Relaxed structures from a DFT study of interstitial H near the interface of HfO2/SiO2 on Si(110)

They can include metastable forms and reference structures, such as a clean host or a free molecule. Learned potentials proposed many of the starting structures, and made any amorphous part.

A periodic cell (H5Hf34O130Si122, charge +1), relaxed in HSE06:
291
Lattice="10.8885 0 0 0 11.549 0 -0.6497 0.8591 35.8661" pbc="T T T"
Si 2.392 5.851 0.199
Si 8.012 5.973 0.332
Si 1.16 7.899 0.342
Si 6.714 7.955 0.276
Si 2.541 9.845 0.277
Si 7.902 10.023 0.333
Si 6.755 3.94 0.374
Si 6.498 0.363 0.525
Si 8.106 2.03 0.521
Si 2.579 2.126 0.486
Si 1.228 0.212 0.572
Si 1.106 3.935 0.555
Si 3.925 5.951 2.097
Si 5.306 7.892 2.197
Si 3.889 9.784 2.241
Si 5.343 4.049 2.289
Si 9.332 5.966 2.311
Si 10.71 7.906 2.303
Si 9.322 9.844 2.27
Si 5.181 0.192 2.406
Si 9.435 2.084 2.426
Si 3.926 2.161 2.391
Si 10.763 0.157 2.461
Si 10.69 4.043 2.46
Si 2.587 5.974 4.123
Si 6.638 0.173 4.248
Si 6.656 4.057 4.238
Si 8.001 5.982 4.236
Si 1.187 7.88 4.219
Si 6.616 7.88 4.176
Si 2.567 9.781 4.211
Si 7.99 9.796 4.214
Si 1.245 0.17 4.314
Si 2.538 2.142 4.28
Si 7.982 2.106 4.265
Si 1.206 4.075 4.316
Si 5.282 4.05 6.142
Si 3.913 5.967 6.101
Si 5.278 7.879 6.109
Si 3.935 9.801 6.136
Si 9.358 9.797 6.146
Si 5.277 0.187 6.152
Si 10.718 0.18 6.167
Si 3.933 2.123 6.165
Si 9.367 2.117 6.183
Si 10.721 4.055 6.228
Si 9.359 5.975 6.155
Si 10.738 7.881 6.158
Si 6.61 7.878 8.04
Si 1.227 11.731 8.034
Si 6.634 0.193 8.066
Si 2.572 2.119 8.08
Si 8 2.119 8.109
Si 1.211 4.039 8.145
Si 6.638 4.04 8.066
Si 2.579 5.953 8.071
Si 7.987 5.973 8.055
Si 1.231 7.891 8.066
Si 2.584 9.811 8.071
Si 7.974 9.797 8.065
Si 9.416 5.987 9.913
Si 10.699 11.718 9.871
Si 3.895 2.126 10.027
Si 9.408 2.113 10.015
Si 5.308 4.016 10.007
Si 3.917 5.92 10.035
Si -0.136 7.908 9.971
Si 5.248 7.874 9.963
Si 3.913 9.816 10.032
Si 9.355 9.805 9.972
Si 5.269 11.743 9.976
Si -0.161 4.062 10.072
Si 6.859 4.01 11.802
Si 8.089 5.986 11.801
Si 6.704 7.866 11.792
Si 1.127 11.723 11.754
Si 6.675 11.759 11.845
Si 2.372 2.16 11.856
Si 1.246 7.859 11.879
Si 8.033 9.811 11.93
Si 8.111 2.046 11.979
Si 2.546 5.93 11.988
Si 2.523 9.835 11.966
Si 1.033 4.06 12.125
Si 5.379 4.093 13.526
Si 5.163 0.428 13.596
Si 3.843 2.334 13.599
Si 5.382 7.995 13.691
Si 4.103 9.917 13.735
Si -0.133 11.691 13.697
Si 4.072 5.994 13.797
Si 9.284 5.98 13.802
Si -0.078 7.769 13.782
Si 9.484 9.672 13.829
Si 9.23 1.884 14.106
Si 10.449 3.979 14.141
O 1.227 11.822 14.678
H 5.888 0.68 14.843
H 8.3 6.191 14.901
O 6.33 8.315 15.002
O 3.305 2.768 15.134
O 5.644 3.953 15.198
O 0.828 7.787 15.192
O 3.513 5.465 15.292
O 8.736 9.329 15.27
O 8.263 1.463 15.411
O 3.843 9.726 15.365
O 0.251 4.217 15.658
Si 4.12 4.025 15.832
Si 7.268 9.225 15.935
O 6.841 10.784 16.123
Si 1.241 11.507 16.245
O 0.418 10.126 16.412
Si 7.622 0.574 16.62
Si 0.929 8.6 16.569
Si 3.439 9.903 16.89
O 0.489 1.125 17.011
O 2.676 11.333 16.955
Si -0.127 4.487 17.188
O 2.426 8.661 17.184
O 4.063 3.918 17.43
O 9.407 5.37 17.362
O 7.208 8.516 17.379
O 6.555 1.414 17.536
O -0.024 7.991 17.7
O 8.779 11.622 17.651
O 10.422 3.156 18.037
O 1.058 5.231 18.011
O 4.525 9.914 18.096
Si 0.477 1.915 18.387
Si 8.658 5.742 18.716
O 7.065 5.872 18.675
O 1.938 2.294 19
Si 6.535 1.792 19.112
O 8.994 7.318 19.169
Hf 6.873 7.929 19.185
Si 10.497 7.983 19.244
Hf 3.661 3.71 19.326
O 7.328 3.149 19.374
Hf 9.141 11.117 19.488
O -0.106 1.006 19.638
Si 1.247 5.522 19.611
Si 4.241 9.483 19.646
O 4.786 7.906 19.671
O 5.026 2.048 19.755
O 2.835 5.564 19.846
O 7.279 0.597 19.979
O 0.581 6.956 20.017
O 10.397 9.427 19.974
O 7.746 9.586 19.97
O 9.01 4.973 20.098
O 2.75 9.793 20.132
O 0.587 4.341 20.491
O 5.022 4.773 20.503
Hf 6.998 4.554 20.727
O 5.25 10.127 20.733
Hf 1.628 1.459 21.037
O 6.687 6.724 21.039
O 3.01 2.939 21.121
Hf 4.476 6.631 21.395
O 9.059 11.282 21.536
Hf 6.925 10.769 21.603
O 3.178 12.024 21.796
Hf 10.088 4.607 21.92
Hf 4.595 2.085 21.956
O 3.092 7.959 22.036
O 0.736 11.214 21.973
O 6.386 3.055 22.085
O 9.485 7.506 22.091
Hf 2.482 9.989 22.125
Hf 9.997 9.442 22.227
O 8.079 5.034 22.505
O 5.644 11.985 22.65
O 9.4 2.854 22.734
O 0.99 2.181 22.78
O 3.383 5.572 22.789
Hf 7.717 7.112 22.836
O 7.805 9.304 22.785
O 0.94 8.774 22.921
O 0.465 5.572 22.975
O 5.599 7.398 23.119
Hf 10.158 0.891 23.184
Hf 1.762 6.968 23.44
O 3.751 2.869 23.718
O 8.201 0.884 23.828
Hf 7.541 2.85 23.778
O 3.755 10.002 23.767
O 9.909 10.531 23.91
O 5.955 4.632 24.469
Hf 3.993 4.817 24.514
Hf 4.836 8.46 24.624
Hf 4.874 11.663 24.573
Hf 1.868 2.315 24.708
O 8.307 6.558 24.739
O 6.2 10.118 24.75
O 6.05 1.798 24.845
O 3.307 7.09 24.846
O 0.139 1.226 24.989
Hf 8.236 10.561 25.137
O 3.047 0.78 25.244
O 2.065 4.285 25.235
O 0.673 6.805 25.354
O 7.906 3.46 25.677
O 9.35 9.048 25.826
Hf 7.098 5.398 26.036
O 5.844 7.083 26.017
Hf 9.742 7.236 26.091
O 8.882 11.892 26.394
O 4.427 9.207 26.614
O 5.101 11.772 26.637
O 3.886 5.386 26.653
Hf 6.396 2.306 26.777
Hf 1.738 5.66 26.783
O 1.559 2.082 26.873
Hf -0.149 12.086 27.011
O 7.348 9.965 27.21
O 4.377 2.541 27.252
O 8.532 6.103 27.336
Hf 3.157 0.822 27.409
O 1.653 10.84 27.359
O 6.215 4.219 27.462
Hf 4.414 7.311 27.466
O 0.113 4.722 27.569
O 2.393 7.511 27.615
H 8.153 10.07 27.725
Hf 5.515 10.238 27.949
O -0.226 7.49 27.966
Hf 1.084 9.027 28.282
O -0.494 1.789 28.421
O 6.825 1.411 28.458
Hf 4.368 4.184 28.451
O 2.425 4.534 28.457
O 10.311 10.441 28.467
Hf 0.983 3.057 28.707
O 5.265 8.517 28.935
Hf 9.724 5.691 29.003
O 4.881 6.067 29.037
O 4.18 11.401 29.025
O 2.567 1.826 29.273
O 8.223 4.622 29.737
O 8.093 11.236 29.792
Si 9.593 10.66 29.922
Si 7.297 1.086 29.964
O 0.155 4.36 30.128
O 1.743 8.961 30.068
O 4.65 3.29 30.337
O 9.41 9.205 30.502
Hf 4.054 1.152 30.612
O 8.278 2.184 30.584
Hf 5.351 7.237 30.648
O 9.682 6.744 30.663
O -0.351 11.563 30.847
O 5.978 0.862 30.856
O 7.217 7.686 30.929
Si 8.144 3.723 31.069
Si 8.777 7.933 31.249
O 3.982 8.403 31.384
Si 2.388 8.497 31.501
O 0.448 2.352 31.643
Si 0.036 3.923 31.709
Si 5.178 4.042 31.739
O 4.861 5.599 31.705
O 6.77 3.871 31.887
O 1.788 7.056 31.913
O 9.366 4.058 32.098
O 3.303 11.781 32.149
Si -0.178 0.935 32.154
O 1.978 9.538 32.647
O 1.088 4.687 32.651
O 4.404 3.109 32.83
O 8.871 8.266 32.821
O 9.305 1.108 32.923
O 0.894 11.827 33.139
Si 1.276 6.218 33.189
Si 2.291 11.03 33.17
O -0.2 6.636 33.646
Si 9.552 7.653 34.131
Si 8.964 1.138 34.506
Si 4.348 3.057 34.469
O 2.255 6.427 34.476
O 2.752 10.907 34.721
O 8.151 2.48 34.922
O 2.808 3.066 34.944
H 5.166 8.772 34.949
O 8.168 11.321 34.882
O 5.033 1.687 35.004
O 5.118 4.404 34.958
O 8.443 6.829 34.956
O 10.245 8.819 35.009
O -0.511 1.225 35.238
H -0.48 4.624 35.275

A periodic cell (H5Hf34O130Si122, net moment 1 μB), relaxed in HSE06:
291
Lattice="10.8885 0 0 0 11.549 0 -0.6497 0.8591 35.8661" pbc="T T T"
Si 2.394 5.856 0.193
Si 8.016 5.985 0.326
Si 1.165 7.907 0.34
Si 6.714 7.965 0.275
Si 2.543 9.856 0.26
Si 7.898 10.035 0.339
Si 6.756 3.954 0.381
Si 6.494 0.377 0.528
Si 8.104 2.041 0.529
Si 2.583 2.135 0.482
Si 1.232 0.221 0.572
Si 1.106 3.941 0.555
Si 3.922 5.959 2.097
Si 5.303 7.901 2.194
Si 3.884 9.792 2.233
Si 5.343 4.06 2.294
Si 9.333 5.975 2.308
Si 10.714 7.915 2.302
Si 9.322 9.852 2.273
Si 5.176 0.2 2.407
Si 9.436 2.092 2.43
Si 3.924 2.171 2.392
Si 10.764 0.164 2.462
Si 10.69 4.051 2.46
Si 2.584 5.982 4.123
Si 6.634 0.18 4.247
Si 6.654 4.065 4.24
Si 7.999 5.99 4.232
Si 1.184 7.888 4.221
Si 6.611 7.888 4.172
Si 2.564 9.788 4.207
Si 7.987 9.803 4.215
Si 1.242 0.177 4.316
Si 7.979 2.113 4.265
Si 2.534 2.151 4.279
Si 1.202 4.083 4.317
Si 5.277 4.056 6.143
Si 3.907 5.973 6.1
Si 5.273 7.886 6.104
Si 3.93 9.807 6.134
Si 9.352 9.804 6.147
Si 5.272 0.193 6.151
Si 10.713 0.186 6.167
Si 3.928 2.13 6.163
Si 9.36 2.123 6.184
Si 10.715 4.062 6.227
Si 9.353 5.982 6.153
Si 10.733 7.888 6.158
Si 6.602 7.884 8.035
Si 1.22 11.736 8.033
Si 6.625 0.198 8.067
Si 2.565 2.125 8.077
Si 7.992 2.125 8.108
Si 1.203 4.044 8.144
Si 6.63 4.046 8.066
Si 2.571 5.958 8.069
Si 7.98 5.978 8.052
Si 1.222 7.897 8.066
Si 2.576 9.817 8.069
Si 7.967 9.803 8.064
Si 9.407 5.991 9.909
Si 10.689 11.723 9.868
Si 3.884 2.131 10.025
Si 9.397 2.117 10.014
Si 5.298 4.021 10.006
Si 3.906 5.925 10.033
Si -0.146 7.912 9.97
Si 5.236 7.88 9.954
Si 3.901 9.821 10.032
Si 9.344 9.81 9.973
Si 5.258 11.747 9.977
Si -0.17 4.066 10.071
Si 6.847 4.014 11.8
Si 8.077 5.99 11.796
Si 6.693 7.87 11.778
Si 1.112 11.728 11.752
Si 6.66 11.761 11.848
Si 2.358 2.164 11.85
Si 1.234 7.861 11.876
Si 8.022 9.815 11.931
Si 8.097 2.048 11.976
Si 2.534 5.933 11.985
Si 2.508 9.839 11.966
Si 1.018 4.064 12.126
Si 5.364 4.095 13.523
Si 5.144 0.428 13.598
Si 3.829 2.338 13.593
Si 5.371 8 13.675
Si 4.087 9.916 13.737
Si -0.147 11.702 13.697
Si 4.062 5.998 13.793
Si 9.269 5.985 13.797
Si -0.091 7.772 13.78
Si 9.476 9.678 13.831
Si 9.208 1.888 14.107
Si 10.428 3.981 14.142
O 1.214 11.848 14.668
H 5.865 0.679 14.846
H 8.281 6.198 14.891
O 6.337 8.328 14.961
O 3.286 2.778 15.119
O 5.625 3.953 15.19
O 0.814 7.784 15.184
O 3.501 5.47 15.283
O 8.733 9.326 15.266
O 8.235 1.468 15.398
O 3.84 9.704 15.362
O 0.227 4.217 15.65
Si 4.101 4.028 15.835
Si 7.259 9.224 15.929
O 6.838 10.785 16.107
Si 1.234 11.518 16.236
O 0.413 10.133 16.371
Si 7.608 0.577 16.624
Si 0.906 8.605 16.562
Si 3.425 9.896 16.888
O 2.675 11.333 16.926
O 0.486 1.127 17.011
Si -0.153 4.485 17.186
O 2.402 8.663 17.175
O 9.38 5.366 17.348
O 7.179 8.491 17.349
O 4.039 3.915 17.423
O 6.529 1.409 17.524
O 8.777 11.64 17.637
O -0.062 8.014 17.682
O 10.401 3.149 18.023
O 1.031 5.24 17.991
O 4.505 9.909 18.093
Si 0.463 1.915 18.394
O 7.039 5.879 18.639
Si 8.627 5.744 18.703
O 1.919 2.301 19
Si 6.509 1.796 19.106
O 8.971 7.319 19.154
Hf 6.845 7.93 19.176
Si 10.469 7.992 19.234
O 7.297 3.16 19.342
Hf 3.64 3.708 19.337
Hf 9.109 11.123 19.491
O -0.12 1.004 19.636
Si 1.227 5.528 19.594
O 5 2.051 19.744
O 4.765 7.905 19.664
Si 4.217 9.48 19.651
O 2.813 5.558 19.82
O 7.708 9.614 19.887
O 7.255 0.607 19.967
O 0.57 6.97 19.985
O 10.366 9.43 19.965
O 8.981 4.977 20.084
O 2.728 9.796 20.129
O 0.556 4.357 20.473
O 5.003 4.778 20.497
Hf 6.979 4.547 20.72
O 5.229 10.125 20.728
O 6.686 6.717 21.008
Hf 1.599 1.454 21.062
O 2.986 2.94 21.12
Hf 4.476 6.638 21.414
O 9.025 11.281 21.529
Hf 6.904 10.76 21.603
O 3.159 12.025 21.794
Hf 10.078 4.643 21.923
Hf 4.576 2.097 21.97
O 3.08 7.961 22.022
O 0.71 11.196 21.984
O 6.374 3.056 22.059
O 9.527 7.454 22.098
Hf 2.471 9.989 22.137
Hf 9.979 9.431 22.235
O 8.063 5.024 22.509
O 7.779 9.213 22.611
O 5.64 12.003 22.626
O 9.423 2.868 22.706
O 0.994 2.157 22.81
O 3.382 5.571 22.784
Hf 7.722 7.117 22.808
O 0.936 8.774 22.936
O 0.496 5.546 22.983
O 5.593 7.384 23.099
Hf 10.128 0.872 23.235
Hf 1.766 6.968 23.445
O 3.743 2.886 23.712
Hf 7.553 2.879 23.752
O 3.76 10.008 23.759
O 8.21 0.95 23.873
O 9.798 10.492 23.897
O 5.961 4.661 24.449
Hf 3.998 4.835 24.523
Hf 4.863 8.48 24.616
O 6.25 10.119 24.629
Hf 4.929 11.667 24.569
Hf 1.889 2.3 24.727
O 8.315 6.685 24.742
O 6.037 1.845 24.814
O 3.321 7.095 24.828
O 0.179 1.162 25.006
O 3.096 0.779 25.249
O 2.078 4.278 25.26
O 0.681 6.799 25.355
Hf 8.249 10.538 25.391
O 7.928 3.491 25.645
Hf 7.129 5.419 26.006
O 5.856 7.076 25.998
O 9.605 9.159 25.971
Hf 9.78 7.294 26.106
O 8.896 12.012 26.456
O 4.479 9.214 26.582
O 5.186 11.795 26.628
O 3.889 5.402 26.652
Hf 6.426 2.324 26.754
Hf 1.748 5.672 26.801
O 1.584 2.062 26.884
O 7.321 9.924 27.085
Hf -0.114 12.078 27.051
O 4.4 2.556 27.226
O 8.596 6.063 27.296
Hf 3.22 0.809 27.411
O 6.229 4.251 27.419
O 1.714 10.834 27.371
Hf 4.444 7.33 27.454
O 0.142 4.684 27.579
O 2.429 7.533 27.603
Hf 5.658 10.219 27.911
O -0.146 7.424 27.976
Hf 1.109 9.037 28.274
Hf 4.393 4.191 28.432
H 8.066 8.227 28.434
O 6.838 1.542 28.493
O -0.44 1.773 28.476
O 2.454 4.559 28.476
O -0.504 10.453 28.497
Hf 1.023 3.059 28.703
O 5.294 8.514 28.931
Hf 9.756 5.689 28.989
O 4.909 6.068 29.027
O 4.253 11.441 29.017
O 2.614 1.843 29.271
O 8.24 4.641 29.742
O 8.085 11.279 29.751
Si 9.568 10.671 29.892
Si 7.317 1.135 29.971
O 0.178 4.357 30.138
O 1.757 8.961 30.069
O 4.676 3.302 30.331
O 9.365 9.23 30.504
Hf 4.093 1.149 30.59
O 8.316 2.207 30.619
Hf 5.361 7.247 30.629
O 9.704 6.759 30.653
O 6.017 0.905 30.892
O -0.39 11.56 30.858
O 7.218 7.659 30.991
Si 8.162 3.751 31.077
Si 8.784 7.934 31.239
O 3.994 8.405 31.394
Si 2.401 8.503 31.497
O 0.447 2.353 31.675
Si 0.047 3.926 31.714
Si 5.192 4.06 31.725
O 4.855 5.612 31.701
O 6.785 3.902 31.896
O 1.794 7.065 31.924
O 9.382 4.09 32.113
O 3.304 11.796 32.141
Si -0.191 0.932 32.15
O 1.101 4.69 32.665
O 1.991 9.54 32.651
O 4.42 3.135 32.834
O 8.911 8.27 32.816
O 9.299 1.115 32.938
O 0.881 11.817 33.14
Si 1.292 6.219 33.192
Si 2.292 11.042 33.15
O -0.174 6.636 33.688
Si 9.565 7.656 34.128
Si 8.962 1.15 34.511
Si 4.354 3.075 34.462
O 2.275 6.425 34.485
O 2.752 10.924 34.712
O 8.145 2.49 34.933
O 2.813 3.078 34.947
H 5.165 8.784 34.95
O 8.169 11.334 34.898
O 5.035 1.705 35.01
O 5.115 4.419 34.975
O 8.447 6.839 34.955
O 10.24 8.826 35.023
O -0.518 1.244 35.254
H -0.487 4.623 35.283

A periodic cell (H5Hf34O130Si122, charge -1), relaxed in HSE06:
291
Lattice="10.8885 0 0 0 11.549 0 -0.6497 0.8591 35.8661" pbc="T T T"
Si 2.4 5.844 0.176
Si 2.549 9.85 0.244
Si 8.03 5.984 0.304
Si 1.173 7.899 0.321
Si 6.722 7.962 0.268
Si 7.907 10.03 0.338
Si 6.771 3.951 0.381
Si 6.505 0.372 0.537
Si 8.115 2.036 0.521
Si 2.59 2.128 0.472
Si 1.111 3.933 0.548
Si 1.237 0.215 0.557
Si 3.925 5.956 2.087
Si 5.308 7.899 2.186
Si 3.886 9.791 2.226
Si 5.352 4.061 2.291
Si 9.342 5.973 2.294
Si 10.726 7.91 2.291
Si 9.333 9.847 2.269
Si 5.181 0.196 2.41
Si 9.447 2.087 2.423
Si 3.932 2.17 2.384
Si 10.777 0.16 2.455
Si 10.699 4.048 2.455
Si 2.592 5.982 4.116
Si 6.641 0.179 4.246
Si 6.662 4.066 4.237
Si 8.007 5.991 4.219
Si 1.19 7.887 4.214
Si 6.617 7.888 4.164
Si 2.571 9.787 4.202
Si 7.995 9.802 4.209
Si 1.25 0.177 4.311
Si 7.987 2.112 4.256
Si 2.542 2.151 4.271
Si 1.209 4.083 4.312
Si 5.279 0.196 6.148
Si 5.285 4.059 6.138
Si 3.913 5.976 6.093
Si 9.358 5.986 6.144
Si 5.28 7.888 6.098
Si 3.936 9.809 6.129
Si 9.357 9.806 6.142
Si 10.719 0.189 6.16
Si 3.934 2.132 6.156
Si 9.365 2.126 6.177
Si 10.721 4.065 6.221
Si 10.739 7.891 6.152
Si 1.224 0.192 8.027
Si 7.985 5.984 8.044
Si 6.606 7.889 8.03
Si 6.63 0.203 8.064
Si 2.571 2.13 8.069
Si 7.998 2.13 8.103
Si 1.207 4.049 8.139
Si 6.634 4.051 8.062
Si 2.576 5.963 8.062
Si 1.226 7.902 8.062
Si 2.582 9.822 8.063
Si 7.972 9.808 8.06
Si 9.412 6 9.901
Si 5.24 7.888 9.95
Si 10.693 11.73 9.862
Si 3.887 2.138 10.017
Si 9.402 2.124 10.01
Si 5.301 4.029 10.001
Si 3.909 5.933 10.026
Si -0.141 7.921 9.967
Si 3.903 9.828 10.029
Si 9.347 9.818 9.97
Si 5.262 11.754 9.973
Si -0.166 4.075 10.066
Si 1.112 11.735 11.749
Si 2.355 2.173 11.837
Si 6.852 4.024 11.792
Si 8.08 6.002 11.786
Si 6.696 7.882 11.775
Si 6.665 11.77 11.842
Si 1.234 7.873 11.878
Si 8.028 9.825 11.931
Si 8.101 2.058 11.972
Si 2.536 5.945 11.977
Si 2.513 9.849 11.966
Si 1.018 4.075 12.123
Si 5.364 4.109 13.509
Si 5.147 0.446 13.588
Si 3.829 2.353 13.574
Si 5.379 8.017 13.676
Si 4.095 9.934 13.737
Si -0.148 11.717 13.694
Si 4.066 6.016 13.782
Si 9.267 5.999 13.789
Si -0.088 7.784 13.787
Si 9.477 9.69 13.839
Si 9.206 1.899 14.108
Si 10.422 3.994 14.14
O 1.213 11.874 14.657
H 5.868 0.708 14.834
H 8.272 6.21 14.876
O 6.346 8.344 14.956
O 3.279 2.795 15.092
O 5.618 3.964 15.172
O 0.814 7.79 15.188
O 3.498 5.482 15.261
O 8.732 9.334 15.267
O 8.237 1.483 15.394
O 3.854 9.727 15.358
O 0.211 4.236 15.643
Si 4.094 4.04 15.825
Si 7.258 9.244 15.941
O 6.84 10.81 16.082
Si 1.231 11.538 16.228
O 0.421 10.145 16.341
Si 7.614 0.591 16.631
Si 0.913 8.622 16.564
Si 3.433 9.925 16.887
O 2.677 11.359 16.904
O 0.477 1.14 17.002
Si -0.186 4.498 17.183
O 2.414 8.686 17.159
O 9.345 5.376 17.329
O 4.026 3.925 17.403
O 7.169 8.526 17.359
O 6.537 1.431 17.52
O 8.779 11.64 17.632
O -0.048 8.043 17.69
O 10.371 3.152 17.999
O 0.989 5.261 17.984
O 4.511 9.952 18.084
Si 0.447 1.932 18.388
O 7.02 5.919 18.61
Si 8.603 5.769 18.692
O 1.899 2.332 18.981
Si 6.509 1.82 19.108
O 8.967 7.341 19.133
Hf 6.838 7.952 19.203
Si 10.462 8.009 19.242
O 7.295 3.185 19.339
Hf 3.638 3.737 19.334
Hf 9.098 11.138 19.507
O -0.136 1.022 19.625
Si 1.196 5.528 19.593
O 4.758 7.94 19.641
Si 4.222 9.518 19.648
O 4.998 2.077 19.727
O 2.781 5.565 19.789
O 7.714 9.63 19.903
O 7.25 0.624 19.961
O 0.549 6.975 19.992
O 10.361 9.444 19.975
O 8.957 5.008 20.073
O 2.732 9.837 20.109
O 0.519 4.363 20.468
O 4.998 4.824 20.453
Hf 6.964 4.574 20.727
O 5.245 10.147 20.72
O 6.697 6.742 21
Hf 1.581 1.49 21.065
O 2.98 2.975 21.099
Hf 4.473 6.686 21.407
O 9.01 11.305 21.534
Hf 6.904 10.784 21.635
O 3.147 12.059 21.761
Hf 10.051 4.708 21.932
Hf 4.573 2.133 21.964
O 3.059 7.996 22
O 0.697 11.229 21.969
O 6.35 3.114 22.072
O 9.501 7.451 22.137
Hf 2.444 10.03 22.127
Hf 9.965 9.449 22.258
O 8.029 5.062 22.514
O 7.791 9.235 22.638
O 5.632 12.043 22.604
O 9.424 2.953 22.74
O 0.993 2.189 22.81
O 3.412 5.59 22.752
Hf 7.693 7.127 22.877
O 0.92 8.794 22.934
O 0.52 5.544 22.975
O 5.563 7.474 23.023
Hf 10.1 0.933 23.255
Hf 1.768 6.982 23.428
O 3.753 2.911 23.69
O 3.708 10.085 23.738
Hf 7.535 2.987 23.818
O 8.193 1.03 23.86
O 9.797 10.544 23.894
O 6 4.675 24.505
Hf 4.043 4.872 24.51
Hf 4.814 8.522 24.592
O 6.231 10.156 24.583
Hf 4.924 11.712 24.552
Hf 1.9 2.337 24.724
O 6.021 1.884 24.826
O 8.326 6.649 24.775
O 3.302 7.08 24.798
O 0.177 1.205 25.005
O 3.097 0.815 25.232
O 2.154 4.301 25.277
O 0.727 6.8 25.336
Hf 8.237 10.507 25.382
O 7.912 3.497 25.721
O 5.852 7.181 25.723
O 9.589 9.118 25.906
Hf 9.82 7.26 26.078
Hf 7.052 5.518 26.194
O 8.911 11.979 26.436
O 4.046 5.413 26.639
O 4.53 9.213 26.603
O 5.172 11.773 26.603
Hf 6.454 2.278 26.776
Hf 1.855 5.728 26.805
O 1.601 2.052 26.864
Hf -0.101 12.057 27.037
O 7.339 9.892 27.068
O 4.418 2.525 27.273
O 8.679 6.084 27.318
O 1.74 10.82 27.335
Hf 3.236 0.806 27.397
Hf 4.683 7.314 27.452
O 6.3 4.12 27.563
O 0.203 4.726 27.562
O 2.551 7.531 27.608
H 6.37 6.404 27.755
Hf 5.704 10.248 27.925
O -0.072 7.441 27.96
Hf 1.221 9.002 28.248
O -0.424 1.765 28.449
O 2.497 4.502 28.376
O 6.815 1.296 28.456
Hf 4.448 4.204 28.454
O -0.455 10.44 28.484
Hf 1.052 3.055 28.643
Hf 9.833 5.678 28.97
O 5.416 8.525 28.963
O 4.237 11.423 29.02
O 4.613 6.089 29.194
O 2.603 1.826 29.279
O 8.319 4.609 29.713
O 8.113 11.195 29.822
Si 9.609 10.604 29.875
Si 7.32 1.045 29.963
O 0.247 4.312 30.132
O 1.818 8.95 30.075
O 4.685 3.297 30.353
O 9.407 9.134 30.42
O 8.317 2.16 30.541
Hf 4.088 1.137 30.574
O 9.785 6.695 30.679
Hf 5.367 7.235 30.651
O 6.017 0.873 30.896
O -0.367 11.484 30.881
Si 8.2 3.7 31.025
O 7.272 7.558 30.963
Si 8.827 7.868 31.204
O 4.036 8.412 31.459
Si 2.439 8.489 31.503
O 0.48 2.302 31.7
Si 0.083 3.876 31.695
Si 5.239 4.045 31.735
O 4.949 5.601 31.794
O 6.832 3.843 31.861
O 1.83 7.046 31.928
Si -0.177 0.886 32.149
O 9.412 4.015 32.082
O 3.291 11.79 32.14
O 1.107 4.663 32.67
O 1.999 9.514 32.665
O 4.465 3.117 32.849
O 8.953 8.264 32.779
O 9.304 1.091 32.928
Si 2.295 11.021 33.145
Si 1.309 6.194 33.178
O 0.872 11.775 33.175
O -0.147 6.626 33.703
Si 9.583 7.653 34.099
Si 8.963 1.145 34.493
Si 4.367 3.066 34.463
O 2.289 6.395 34.484
O 2.772 10.911 34.712
O 8.138 2.481 34.922
O 2.823 3.069 34.944
O 8.452 6.847 34.931
H 5.171 8.786 34.945
O 8.173 11.329 34.899
O 5.038 1.696 35.031
O 5.116 4.41 34.997
O 10.241 8.821 35.015
O -0.53 1.255 35.261
H -0.489 4.612 35.285
